Relaxed point defects in Bi2Se3 (Pnma)

Each is one defect in a periodic cell, named by the atoms that it adds and removes. Nearby atoms may have rearranged, and its site needn't be the most stable one. Unless it was free, the lattice is the bulk crystal's, which may come from another functional.

Pb in place of one Bi atom (Bi23PbSe36, charge +1), relaxed in r2SCAN+rVV10:
60
Lattice="0 0 11.5414 11.9618 0 0 0 12.3617 0" pbc="T T T"
Bi 7.921 3.099 0.351
Bi 7.845 7.237 0.4
Bi 7.82 11.342 0.384
Se 1.533 11.189 0.602
Se 1.539 7.141 0.672
Se 1.863 2.788 1.212
Se 5.453 3.121 1.468
Se 5.357 7.222 1.524
Se 5.338 11.34 1.537
Bi 0.154 9.216 1.91
Pb 11.791 0.844 1.962
Se 8.567 1.045 2.231
Bi 0.203 5.118 2.197
Se 8.62 5.157 2.238
Se 8.586 9.279 2.241
Se 2.697 1.599 3.146
Se 2.533 9.271 3.53
Se 2.611 5.247 3.587
Bi 6.153 1.09 3.736
Bi 6.237 5.189 3.765
Bi 6.185 9.307 3.759
Se 11.335 7.167 4.25
Se 11.309 3.11 4.292
Se 11.261 11.269 4.32
Se 7.454 11.393 5.139
Se 7.463 3.108 5.213
Se 7.493 7.259 5.175
Bi 1.855 3.183 5.384
Bi 1.884 7.239 5.38
Bi 1.744 11.141 5.482
Se 4.342 0.978 6.244
Bi 10.065 0.977 6.182
Bi 10.084 5.198 6.163
Bi 10.001 9.289 6.248
Se 4.466 5.156 6.364
Se 4.471 9.243 6.352
Se 0.61 1.03 7.284
Se 0.62 5.166 7.315
Se 0.637 9.31 7.259
Bi 5.647 3.043 7.682
Bi 5.733 11.33 7.703
Bi 5.793 7.205 7.775
Se 9.386 3.103 8.021
Se 9.454 7.206 8.088
Se 9.386 11.319 8.064
Se 3.265 3.093 9.331
Bi 11.752 3.052 9.349
Se 3.371 7.216 9.266
Se 3.348 11.355 9.25
Bi 11.858 11.327 9.625
Bi 11.857 7.143 9.682
Se 6.638 5.133 9.917
Se 6.634 1.036 9.951
Se 6.595 9.298 9.962
Se 10.47 1.04 10.849
Se 10.464 9.265 10.919
Se 10.613 5.091 11.008
Bi 4.154 1.034 11.094
Bi 4.176 5.163 11.097
Bi 4.069 9.3 11.097

Pb in place of one Bi atom (Bi23PbSe36, charge +3), relaxed in r2SCAN+rVV10:
60
Lattice="0 0 11.5414 11.9618 0 0 0 12.3617 0" pbc="T T T"
Bi 7.799 7.224 0.393
Bi 7.851 11.311 0.371
Bi 7.84 3.136 0.457
Se 1.191 2.797 0.576
Se 1.36 7.051 0.694
Se 1.893 10.668 1.447
Se 5.403 11.348 1.502
Se 5.351 3.105 1.571
Se 5.332 7.24 1.58
Bi 11.805 5.004 1.826
Bi 11.68 9.011 1.777
Se 8.614 1.019 2.218
Se 8.58 9.3 2.242
Se 8.573 5.171 2.271
Pb 11.944 0.756 2.502
Se 2.458 5.039 3.302
Se 2.794 9.603 3.418
Se 2.643 1.047 3.563
Bi 6.219 1.072 3.791
Bi 6.139 5.182 3.825
Bi 6.172 9.315 3.802
Se 11.284 3.057 4.286
Se 11.196 7.252 4.267
Se 11.365 11.175 4.478
Bi 1.812 7.065 5.106
Bi 1.906 3.12 5.249
Se 7.477 3.145 5.186
Se 7.46 7.255 5.202
Se 7.515 11.372 5.257
Bi 1.98 11.43 5.451
Bi 10.068 1.001 6.14
Bi 10.014 5.236 6.133
Se 4.397 5.126 6.319
Se 4.369 9.239 6.285
Bi 10.026 9.252 6.32
Se 4.484 1.01 6.386
Se 0.663 5.362 7.092
Se 0.637 1.102 7.281
Se 0.649 9.267 7.346
Bi 5.678 7.198 7.725
Bi 5.75 11.306 7.694
Bi 5.734 3.093 7.761
Se 9.41 3.091 8.003
Se 9.393 7.176 8.111
Se 9.501 11.445 8.191
Bi 11.845 3.362 9.153
Bi 0.112 11.325 9.198
Se 3.347 3.116 9.29
Se 3.288 7.213 9.295
Se 3.301 11.332 9.357
Bi 11.852 7.238 9.569
Se 6.626 1.029 9.912
Se 6.648 9.248 9.942
Se 6.581 5.186 9.989
Se 10.388 5.186 10.828
Se 10.568 9.416 10.825
Bi 4.176 1.061 11.09
Bi 4.103 5.189 11.104
Bi 4.169 9.255 11.117
Se 11.368 1.519 11.151

Pb in place of one Bi atom (Bi23PbSe36, charge +2, atomic moments summing to 0.7 μB), relaxed in r2SCAN+rVV10:
60
Lattice="0 0 11.5414 11.9618 0 0 0 12.3617 0" pbc="T T T"
Bi 7.83 7.209 0.412
Bi 7.814 11.284 0.414
Se 1.077 2.772 0.533
Bi 7.848 3.093 0.472
Se 1.405 7.099 0.649
Se 1.623 11.087 0.808
Se 5.359 3.088 1.592
Se 5.346 7.225 1.579
Se 5.354 11.323 1.551
Bi 11.815 5.079 1.848
Bi 11.93 9.17 1.824
Se 8.606 0.999 2.245
Se 8.586 5.149 2.286
Se 8.605 9.274 2.263
Pb 0 0.731 2.404
Se 2.487 5.044 3.289
Se 2.588 9.349 3.368
Se 2.642 1.002 3.531
Bi 6.212 1.052 3.828
Bi 6.214 9.295 3.831
Bi 6.144 5.169 3.856
Se 11.243 7.256 4.226
Se 11.281 3.089 4.276
Se 11.324 11.181 4.437
Bi 1.874 7.148 5.039
Bi 1.883 3.111 5.24
Se 7.479 3.125 5.205
Se 7.476 7.236 5.217
Se 7.543 11.355 5.242
Bi 1.952 11.283 5.332
Bi 10.058 5.233 6.097
Bi 10.126 1.019 6.19
Se 4.438 9.252 6.35
Se 4.479 0.978 6.389
Se 4.411 5.118 6.35
Bi 10.066 9.286 6.371
Se 0.659 5.338 7.118
Se 0.687 1.07 7.292
Se 0.678 9.3 7.388
Bi 5.788 11.294 7.737
Bi 5.719 3.066 7.768
Bi 5.706 7.187 7.781
Se 9.428 3.124 7.995
Se 9.388 7.182 8.099
Se 9.505 11.456 8.218
Bi 11.903 3.375 9.096
Se 3.343 3.106 9.32
Se 3.319 7.208 9.317
Se 3.371 11.33 9.311
Bi 0.101 11.307 9.401
Bi 11.819 7.252 9.58
Se 6.616 1.03 9.981
Se 6.599 5.158 10.009
Se 6.598 9.24 10.005
Se 10.407 5.205 10.828
Se 10.5 9.378 10.867
Bi 4.144 1.037 11.123
Se 11.19 1.57 11.113
Bi 4.135 5.194 11.148
Bi 4.095 9.281 11.178

Pb in place of one Bi atom (Bi47PbSe72, charge -1), relaxed in r2SCAN+rVV10:
120
Lattice="-11.9618 0 11.5414 11.9618 0 11.5414 0 12.3617 11.5414" pbc="T T T"
Pb 0.09 1.04 1.955
Se -0.623 3.118 4.266
Bi 1.905 3.067 5.299
Bi -1.833 1.03 6.182
Se 4.519 1.028 6.41
Se 0.659 1.031 7.302
Se 0.652 5.16 7.321
Se -2.569 3.085 8.029
Se 3.415 3.094 9.262
Bi -0.164 3.084 9.55
Bi -0.173 7.2 9.546
Se -5.33 1.032 10.002
Se 6.626 1.032 10.006
Se -5.341 5.145 9.997
Se -1.492 1.027 10.928
Se -1.495 5.144 10.927
Se -1.505 9.273 10.931
Bi -7.838 1.026 11.098
Bi 4.119 1.028 11.1
Bi 4.12 5.156 11.104
Bi -4.111 3.094 11.965
Bi 7.85 3.096 11.967
Bi -4.117 7.205 11.962
Se 1.508 3.094 12.149
Se 1.511 7.2 12.143
Se 1.549 11.252 12.082
Se -6.618 3.092 13.063
Se 5.346 3.092 13.071
Se 5.345 7.216 13.069
Bi 0.177 1.037 13.52
Bi 0.181 5.161 13.52
Bi 0.204 9.296 13.478
Se -3.406 1.032 13.811
Se 8.569 1.031 13.801
Se -3.388 5.148 13.809
Se 8.572 5.158 13.803
Se -3.39 9.265 13.802
Se -9.308 1.03 15.03
Se 2.592 1.031 15.038
Se -9.356 5.15 15.028
Se 2.591 5.152 15.041
Se 2.607 9.276 15.029
Bi -5.847 1.039 15.329
Bi 6.161 1.038 15.323
Bi -5.803 5.16 15.328
Bi 6.166 5.162 15.32
Bi -5.797 9.276 15.318
Bi 6.159 9.278 15.327
Se -0.629 3.086 15.77
Se -0.625 7.21 15.777
Se -0.621 11.306 15.808
Se -4.482 3.089 16.684
Se 7.502 3.094 16.677
Se -4.47 7.215 16.693
Se 7.492 7.216 16.694
Se -4.459 11.335 16.676
Bi 1.906 11.358 16.843
Bi 1.864 3.09 16.881
Bi -10.092 7.204 16.878
Bi 1.87 7.22 16.877
Bi 10.128 5.141 17.73
Bi -1.859 5.154 17.738
Bi -1.835 9.282 17.73
Bi -1.861 1.031 17.759
Se 4.504 1.027 17.914
Se -7.465 5.147 17.924
Se 4.496 5.141 17.917
Se -7.465 9.275 17.917
Se 4.497 9.269 17.924
Se 0.647 1.032 18.847
Se 0.645 5.155 18.84
Se 0.651 9.262 18.862
Bi -6.115 3.092 19.289
Bi 5.837 3.086 19.285
Bi -6.145 7.213 19.291
Bi 5.815 7.197 19.291
Bi -6.122 11.323 19.284
Bi 5.846 11.318 19.288
Se -2.584 3.102 19.573
Se -2.578 7.202 19.577
Se 9.384 7.22 19.577
Se -2.569 11.337 19.572
Se 3.423 3.081 20.781
Se -8.564 7.213 20.801
Se 3.397 7.211 20.801
Se -8.537 11.341 20.779
Se 3.415 11.329 20.803
Bi -0.154 3.088 21.128
Bi -0.174 7.208 21.088
Bi -0.163 11.325 21.091
Se -5.337 5.165 21.549
Se -5.34 9.28 21.539
Se 6.625 9.262 21.548
Se -1.533 1.026 22.396
Se -1.508 5.143 22.472
Se -1.495 9.272 22.468
Bi 4.095 5.123 22.642
Bi -7.865 9.294 22.642
Bi 4.121 9.262 22.646
Bi -4.116 7.223 23.503
Bi -4.109 11.337 23.508
Bi 7.852 11.333 23.507
Se 1.551 3.187 23.622
Se 1.511 7.233 23.683
Se 1.509 11.337 23.69
Se 5.344 7.205 24.611
Se -6.618 11.328 24.604
Se 5.348 11.33 24.611
Bi 0.203 5.144 25.019
Bi 0.18 9.278 25.063
Se -3.388 9.275 25.35
Se 2.59 9.273 26.584
Se -0.625 7.215 27.319
Se -0.627 11.339 27.314
Se -4.481 11.342 28.225
Bi 1.867 11.337 28.424
Bi -1.858 9.268 29.279
Se 0.645 9.269 30.383
Se -2.583 11.321 31.113
Bi -0.153 11.32 32.665

Pb in place of one Bi atom (Bi47PbSe72, atomic moments summing to 0.7 μB), relaxed in r2SCAN+rVV10:
120
Lattice="-11.9618 0 11.5414 11.9618 0 11.5414 0 12.3617 11.5414" pbc="T T T"
Pb 0.142 1.034 1.913
Se -0.639 3.1 4.211
Bi 1.866 3.075 5.288
Bi -1.845 1.028 6.18
Se 4.488 1.038 6.36
Se 0.653 1.028 7.288
Se 0.654 5.147 7.293
Se -2.573 3.089 8.023
Se 3.405 3.089 9.255
Bi -0.162 3.075 9.542
Bi -0.159 7.186 9.544
Se -5.325 1.03 9.986
Se 6.62 1.03 9.992
Se -5.333 5.148 9.98
Se -1.488 1.016 10.915
Se -1.491 5.134 10.915
Se -1.498 9.257 10.902
Bi -7.823 1.025 11.088
Bi 4.12 1.025 11.093
Bi 4.128 5.15 11.089
Bi -4.106 3.095 11.948
Bi -4.115 7.208 11.95
Bi 7.841 3.094 11.959
Se 1.511 3.094 12.135
Se 1.513 7.189 12.133
Se 1.56 11.244 12.082
Se -6.604 3.085 13.058
Se 5.345 3.091 13.064
Se 5.353 7.214 13.063
Bi 0.182 1.036 13.506
Bi 0.181 5.152 13.503
Bi 0.197 9.28 13.455
Se -3.382 1.031 13.787
Se 8.565 1.028 13.782
Se -3.381 5.152 13.789
Se 8.575 5.153 13.79
Se -3.387 9.266 13.788
Se -9.33 1.022 15.015
Se 2.604 1.029 15.016
Se 2.598 5.147 15.019
Se -9.368 5.15 15.015
Se 2.591 9.263 15.018
Bi -5.791 1.029 15.313
Bi 6.162 1.032 15.313
Bi -5.785 5.149 15.316
Bi 6.167 5.16 15.318
Bi -5.795 9.267 15.312
Bi 6.174 9.274 15.316
Se -0.622 3.085 15.771
Se -0.633 7.199 15.765
Se -0.641 11.312 15.751
Se -4.457 3.083 16.69
Se 7.499 3.089 16.673
Se -4.465 7.206 16.687
Se 7.496 7.211 16.691
Se -4.462 11.326 16.671
Bi 1.869 11.341 16.83
Bi 1.884 3.085 16.861
Bi -10.095 7.206 16.854
Bi 1.869 7.209 16.856
Bi -1.833 1.026 17.748
Bi 10.118 5.141 17.722
Bi -1.832 5.155 17.745
Bi -1.842 9.275 17.727
Se 4.504 1.028 17.904
Se -7.472 5.151 17.898
Se 4.495 5.15 17.904
Se -7.465 9.27 17.902
Se 4.488 9.273 17.901
Se 0.666 1.029 18.846
Se 0.654 9.265 18.837
Se 0.666 5.141 18.851
Bi -6.146 3.088 19.274
Bi 5.834 3.087 19.269
Bi -6.145 7.206 19.276
Bi 5.815 7.205 19.278
Bi -6.128 11.321 19.268
Bi 5.81 11.329 19.272
Se -2.573 3.079 19.581
Se -2.58 7.204 19.577
Se 9.384 7.209 19.575
Se -2.574 11.331 19.566
Se 3.425 3.078 20.781
Se -8.558 7.21 20.791
Se 3.401 7.205 20.791
Se -8.534 11.335 20.78
Se 3.402 11.327 20.796
Bi -0.116 3.099 21.112
Bi -0.156 7.212 21.083
Bi -0.161 11.32 21.082
Se -5.332 5.151 21.526
Se -5.331 9.274 21.524
Se 6.627 9.274 21.525
Se -1.524 1.016 22.392
Se -1.504 5.143 22.443
Se -1.489 9.26 22.455
Bi 4.116 5.134 22.632
Bi -7.847 9.279 22.633
Bi 4.128 9.262 22.631
Bi -4.112 7.217 23.493
Bi -4.102 11.332 23.489
Bi 7.844 11.327 23.497
Se 1.554 3.186 23.622
Se 1.513 7.241 23.674
Se 1.51 11.342 23.675
Se 5.351 7.2 24.602
Se -6.601 11.329 24.598
Se 5.347 11.326 24.603
Bi 0.195 5.152 25
Bi 0.181 9.282 25.043
Se -3.382 9.271 25.331
Se 2.598 9.269 26.56
Se -0.634 7.219 27.302
Se -0.621 11.33 27.312
Se -4.455 11.325 28.235
Bi 1.886 11.333 28.401
Bi -1.836 9.262 29.289
Se 0.665 9.278 30.39
Se -2.573 11.339 31.12
Bi -0.108 11.298 32.654

As in place of one Se atom (AsBi24Se35, charge +1), relaxed in r2SCAN+rVV10:
60
Lattice="0 0 11.5414 11.9618 0 0 0 12.3617 0" pbc="T T T"
Bi 7.859 3.135 0.39
Bi 7.897 7.189 0.402
Bi 7.872 11.273 0.373
Se 1.63 11.283 0.524
Se 1.51 3.128 0.621
Se 1.513 7.177 0.608
Se 5.338 7.266 1.527
Se 5.365 11.312 1.495
Se 5.368 3.131 1.577
Bi 0.318 1.004 1.934
Bi 0.107 5.152 1.992
Bi 0.233 9.284 1.957
Se 8.566 1.015 2.243
Se 8.554 5.132 2.315
Se 8.589 9.273 2.276
Bi 6.174 1.033 3.516
Se 2.545 5.159 3.489
Se 2.618 9.279 3.497
Se 2.703 1.04 3.564
Bi 6.179 9.25 3.767
Bi 6.153 5.096 3.903
Se 11.314 3.068 4.174
Se 11.339 7.253 4.223
Se 11.316 11.359 4.189
Se 7.465 11.379 5.111
Se 7.303 2.989 5.241
Se 7.49 7.218 5.177
Bi 1.824 3.123 5.327
Bi 1.885 7.199 5.316
Bi 1.855 11.33 5.325
Bi 10.063 1.06 6.155
Bi 10.099 5.195 6.19
Bi 10.133 9.307 6.187
Se 4.448 5.081 6.41
Se 4.509 9.182 6.424
As 4.077 0.623 6.987
Se 0.576 1.068 7.268
Se 0.633 5.169 7.278
Se 0.657 9.302 7.321
Bi 6.061 11.191 7.532
Bi 5.822 7.115 7.729
Bi 5.661 2.913 7.862
Se 9.357 3.116 8.012
Se 9.416 7.236 8.023
Se 9.41 11.369 8.025
Se 3.307 11.813 9.003
Se 3.309 3.178 9.347
Se 3.411 7.198 9.291
Bi 11.738 3.125 9.541
Bi 11.828 11.388 9.528
Bi 11.811 7.258 9.556
Se 6.619 1.041 10.048
Se 6.615 5.135 10.072
Se 6.677 9.193 10.057
Se 10.438 5.22 10.924
Se 10.484 9.328 10.923
Se 10.483 1.074 10.979
Bi 4.113 1.105 11.147
Bi 4.082 5.171 11.136
Bi 4.234 9.094 11.238

As in place of one Se atom (AsBi24Se35, charge +3), relaxed in r2SCAN+rVV10:
60
Lattice="0 0 11.5414 11.9618 0 0 0 12.3617 0" pbc="T T T"
Bi 7.894 3.124 0.418
Bi 7.909 7.233 0.548
Se 1.609 11.175 0.512
Bi 7.947 11.301 0.484
Se 1.599 3.034 0.627
Se 1.514 7.122 0.551
Se 5.347 11.377 1.408
Se 5.36 3.132 1.48
Se 5.307 7.291 1.477
Bi 0.222 9.202 1.923
Bi 0.347 0.927 1.95
Bi 0.169 5.086 1.963
Se 8.505 1.012 2.283
Se 8.551 5.153 2.325
Se 8.538 9.33 2.379
Bi 6.031 1.056 3.507
Se 2.556 5.086 3.512
Se 2.606 9.184 3.514
Se 2.728 0.939 3.634
Bi 6.116 5.158 3.735
Bi 6.05 9.333 3.943
Se 11.116 2.958 4.003
Se 11.316 7.142 4.21
Se 11.369 11.248 4.186
Se 7.403 3.069 5.076
Bi 1.618 3.005 5.243
Se 7.384 7.227 5.162
Se 7.215 11.514 5.215
Bi 1.851 7.123 5.337
Bi 1.86 11.188 5.374
Bi 10.105 0.876 6.079
Bi 10.117 5.105 6.1
Bi 10.074 9.175 6.177
Se 4.477 5.057 6.428
Se 4.534 9.204 6.492
As 4.023 2.788 7.145
Se 0.606 0.947 7.276
Se 0.608 5.07 7.279
Se 0.587 9.196 7.311
Bi 6.684 3.356 7.83
Bi 5.88 7.173 7.882
Bi 6.02 11.133 7.942
Se 9.549 2.955 7.951
Se 9.346 7.104 7.986
Se 9.347 11.257 8.003
Se 3.473 11.434 9.116
Se 3.131 3.161 9.315
Se 3.396 7.212 9.257
Bi 11.738 7.143 9.54
Bi 11.908 3.017 9.639
Bi 11.757 11.269 9.564
Se 6.7 1.142 9.867
Se 6.644 9.232 9.96
Se 6.614 5.225 10.149
Se 10.444 5.079 10.924
Se 10.425 9.226 10.935
Bi 4.22 1.014 11.031
Se 10.507 0.984 11.025
Bi 4.06 9.315 11.039
Bi 4.073 5.323 11.249

As in place of one Se atom (AsBi24Se35, charge +2, atomic moments summing to 0.6 μB), relaxed in r2SCAN+rVV10:
60
Lattice="0 0 11.5414 11.9618 0 0 0 12.3617 0" pbc="T T T"
Bi 7.864 3.111 0.375
Bi 7.886 7.186 0.413
Bi 7.869 11.287 0.375
Se 1.52 3.124 0.637
Se 1.521 7.177 0.606
Se 1.636 11.292 0.552
Se 5.321 7.273 1.499
Se 5.362 11.305 1.497
Se 5.365 3.135 1.558
Bi 0.307 1.015 1.951
Bi 0.112 5.159 1.98
Bi 0.221 9.278 1.954
Se 8.562 1.019 2.247
Se 8.55 5.133 2.299
Se 8.582 9.255 2.267
Bi 6.163 1.043 3.519
Se 2.554 5.165 3.497
Se 2.627 9.271 3.506
Se 2.709 1.039 3.608
Bi 6.171 9.247 3.76
Bi 6.163 5.096 3.902
Se 11.289 3.074 4.176
Se 11.321 7.251 4.229
Se 11.298 11.35 4.181
Se 7.479 11.379 5.082
Se 7.308 2.988 5.244
Se 7.487 7.211 5.176
Bi 1.795 3.146 5.326
Bi 1.858 7.201 5.32
Bi 1.827 11.305 5.321
Bi 10.075 1.065 6.163
Bi 10.088 5.187 6.215
Bi 10.134 9.295 6.205
Se 4.44 5.073 6.398
Se 4.526 9.198 6.419
As 4.082 0.57 7.059
Se 0.595 1.058 7.288
Se 0.624 5.174 7.3
Se 0.653 9.296 7.343
Bi 6.132 11.143 7.519
Bi 5.81 7.102 7.716
Bi 5.643 2.956 7.879
Se 9.36 3.104 8.033
Se 9.401 7.234 8.041
Se 9.403 11.373 8.039
Se 3.289 11.794 9.035
Se 3.401 7.2 9.274
Se 3.293 3.169 9.354
Bi 11.752 3.119 9.553
Bi 11.805 7.251 9.563
Bi 11.829 11.376 9.571
Se 6.616 1.032 10.044
Se 6.605 5.106 10.027
Se 6.677 9.218 10.021
Se 10.44 5.208 10.932
Se 10.477 9.321 10.944
Se 10.485 1.07 11.001
Bi 4.075 5.182 11.121
Bi 4.126 1.124 11.183
Bi 4.228 9.109 11.208

As in place of one Se atom (AsBi48Se71, charge -1), relaxed in r2SCAN+rVV10:
120
Lattice="-11.9618 0 11.5414 11.9618 0 11.5414 0 12.3617 11.5414" pbc="T T T"
Bi 0.115 1.037 1.973
Se 2.53 1.03 3.465
Se -0.646 3.086 4.235
Bi 1.876 3.061 5.343
Bi -1.877 1.029 6.188
As 4.37 1.026 6.289
Se 0.629 1.03 7.283
Se 0.63 5.15 7.294
Se -2.583 3.09 8.037
Se 3.378 3.093 9.275
Bi -0.164 3.086 9.56
Bi -0.181 7.198 9.564
Se -5.354 1.032 10.01
Se 6.605 1.033 10.013
Se -5.352 5.153 10
Se -1.495 1.025 10.904
Se -1.517 5.139 10.928
Se -1.514 9.265 10.926
Bi -7.847 1.027 11.125
Bi 4.102 1.027 11.103
Bi 4.108 5.149 11.111
Bi -4.117 3.065 12.027
Bi 7.815 3.095 11.959
Bi -4.144 7.227 11.956
Se 1.475 11.343 12.149
Se 1.475 3.089 12.16
Se 1.487 7.219 12.155
Se -6.635 3.087 13.096
Se 5.325 3.09 13.088
Se 5.328 7.224 13.1
Bi 0.101 1.037 13.514
Bi 0.155 5.161 13.518
Bi 0.158 9.284 13.527
Se -3.353 1.033 13.829
Se 8.544 1.03 13.803
Se -3.396 5.152 13.822
Se 8.556 5.15 13.81
Se -3.408 9.274 13.809
Se 2.551 1.032 15.033
Se -9.393 5.144 15.037
Se 2.572 5.149 15.038
Se 2.57 9.277 15.033
Bi 6.142 1.037 15.333
Bi -5.802 5.158 15.33
Bi 6.155 5.161 15.335
Bi -5.808 9.276 15.335
Bi 6.161 9.282 15.328
Bi -5.93 1.039 15.467
Se -0.645 3.096 15.785
Se -0.644 7.214 15.777
Se -0.647 11.336 15.776
Se -4.477 3.086 16.698
Se 7.468 3.092 16.706
Se -4.486 7.214 16.711
Se 7.475 7.219 16.711
Se -4.494 11.336 16.706
Bi 1.859 3.088 16.876
Bi -10.1 7.201 16.873
Bi 1.862 7.22 16.872
Bi 1.876 11.356 16.882
Bi 10.09 5.141 17.736
Bi -1.87 9.278 17.737
Bi -1.87 1.029 17.751
Bi -1.877 5.152 17.751
Se 4.469 1.027 17.93
Se -7.504 5.15 17.908
Se 4.472 5.153 17.928
Se -7.49 9.262 17.93
Se 4.458 9.266 17.906
Se 0.627 5.156 18.848
Se 0.631 9.27 18.836
Se 0.632 1.03 18.85
Bi -6.217 3.01 19.2
Bi 5.746 11.396 19.197
Bi 5.792 3.089 19.302
Bi -6.171 7.188 19.303
Bi 5.791 7.219 19.302
Bi -6.169 11.319 19.301
Se -2.595 3.091 19.583
Se -2.59 7.218 19.583
Se 9.372 7.203 19.582
Se -2.582 11.329 19.579
Se 3.385 3.086 20.822
Se -8.577 7.214 20.822
Se 3.385 7.208 20.821
Se -8.577 11.336 20.821
Se 3.38 11.329 20.815
Bi -0.185 3.086 21.094
Bi -0.18 7.208 21.107
Bi -0.163 11.32 21.101
Se -5.351 9.272 21.542
Se -5.349 5.174 21.579
Se 6.612 9.253 21.574
Se -1.529 1.027 22.449
Se -1.514 5.149 22.468
Se -1.514 9.274 22.47
Bi 4.124 5.136 22.669
Bi -7.836 9.281 22.667
Bi 4.109 9.267 22.65
Bi -4.145 7.203 23.501
Bi 7.815 11.334 23.499
Bi -4.116 11.365 23.567
Se 1.477 3.086 23.692
Se 1.489 7.211 23.696
Se 1.475 11.339 23.701
Se 5.329 7.197 24.638
Se -6.633 11.333 24.636
Se 5.326 11.33 24.628
Bi 0.16 5.152 25.07
Bi 0.157 9.274 25.061
Se -3.394 9.273 25.363
Se 2.574 9.275 26.581
Se -0.644 7.207 27.32
Se -0.643 11.326 27.326
Se -4.474 11.347 28.239
Bi 1.861 11.337 28.418
Bi -1.873 9.269 29.293
Se 0.63 9.265 30.391
Se -2.596 11.329 31.125
Bi -0.185 11.322 32.634

As in place of one Se atom (AsBi48Se71, atomic moments summing to 0.5 μB), relaxed in r2SCAN+rVV10:
120
Lattice="-11.9618 0 11.5414 11.9618 0 11.5414 0 12.3617 11.5414" pbc="T T T"
Bi 0.181 1.042 1.967
Se 2.595 1.035 3.493
Se -0.641 3.09 4.217
Bi 1.865 3.094 5.33
Bi -1.872 1.033 6.182
As 4.343 1.04 6.438
Se 0.629 1.035 7.289
Se 0.633 5.148 7.298
Se -2.59 3.092 8.027
Se 3.404 3.086 9.243
Bi -0.18 3.088 9.549
Bi -0.178 7.21 9.548
Se -5.351 1.039 9.981
Se 6.634 1.039 10.007
Se -5.352 5.156 9.993
Se -1.515 1.031 10.93
Se -1.504 5.151 10.919
Se -1.505 9.274 10.917
Bi -7.857 1.034 11.071
Bi 4.126 1.036 11.087
Bi 4.131 5.156 11.091
Bi -4.131 3.132 11.926
Bi 7.837 3.1 11.956
Bi -4.128 7.242 11.951
Se 1.502 3.102 12.132
Se 1.495 7.225 12.134
Se 1.501 11.338 12.133
Se -6.63 3.094 13.049
Se 5.34 3.103 13.073
Se 5.331 7.227 13.077
Bi 0.194 1.043 13.507
Bi 0.169 5.164 13.505
Bi 0.168 9.288 13.509
Se -3.409 1.038 13.769
Se 8.566 1.038 13.797
Se -3.402 5.148 13.796
Se 8.567 5.16 13.806
Se -3.395 9.277 13.802
Se 2.592 1.036 15.031
Se -9.379 5.153 15.03
Se 2.579 5.159 15.027
Se 2.581 9.279 15.026
Bi -5.786 1.044 15.191
Bi 6.16 1.043 15.311
Bi -5.806 5.168 15.312
Bi 6.158 5.167 15.318
Bi -5.803 9.284 15.315
Bi 6.154 9.285 15.313
Se -0.637 3.098 15.76
Se -0.638 7.216 15.762
Se -0.64 11.343 15.758
Se -4.502 3.075 16.674
Se 7.48 3.101 16.688
Se -4.477 7.214 16.687
Se 7.482 7.231 16.69
Se -4.481 11.34 16.687
Bi 1.86 3.098 16.866
Bi -10.099 7.214 16.864
Bi 1.862 7.218 16.863
Bi 1.866 11.333 16.869
Bi -1.866 1.035 17.735
Bi -1.869 5.155 17.733
Bi 10.097 5.151 17.731
Bi -1.86 9.278 17.733
Se 4.476 1.032 17.906
Se -7.487 5.157 17.91
Se 4.478 5.164 17.909
Se -7.482 9.264 17.909
Se 4.47 9.275 17.908
Se 0.637 1.035 18.834
Se 0.632 5.157 18.833
Se 0.636 9.282 18.841
Bi -6.143 3.052 19.21
Bi 5.803 11.372 19.216
Bi 5.8 3.091 19.269
Bi -6.15 7.195 19.269
Bi 5.806 7.227 19.269
Bi -6.16 11.329 19.269
Se -2.583 3.093 19.57
Se -2.586 7.217 19.57
Se 9.375 7.214 19.569
Se -2.59 11.336 19.569
Se 3.381 3.103 20.783
Se -8.567 7.214 20.79
Se 3.39 7.224 20.791
Se -8.578 11.332 20.783
Se 3.397 11.351 20.792
Bi -0.173 3.088 21.089
Bi -0.177 7.204 21.093
Bi -0.18 11.328 21.095
Se -5.349 9.283 21.538
Se -5.327 5.191 21.568
Se 6.628 9.255 21.563
Se -1.497 1.031 22.465
Se -1.504 5.148 22.462
Se -1.505 9.271 22.461
Bi 4.099 5.164 22.621
Bi -7.86 9.266 22.621
Bi 4.127 9.275 22.638
Bi -4.129 7.204 23.501
Bi -4.131 11.311 23.469
Bi 7.839 11.344 23.494
Se 1.503 3.102 23.676
Se 1.496 7.217 23.678
Se 1.501 11.336 23.675
Se 5.332 7.208 24.612
Se -6.63 11.341 24.593
Se 5.341 11.332 24.613
Bi 0.167 9.283 25.049
Bi 0.172 5.159 25.054
Se -3.402 9.292 25.342
Se 2.577 9.275 26.571
Se -0.639 7.215 27.305
Se -0.637 11.335 27.301
Se -4.506 11.37 28.22
Bi 1.859 11.338 28.408
Bi -1.87 9.278 29.275
Se 0.633 9.274 30.375
Se -2.584 11.339 31.112
Bi -0.175 11.33 32.628
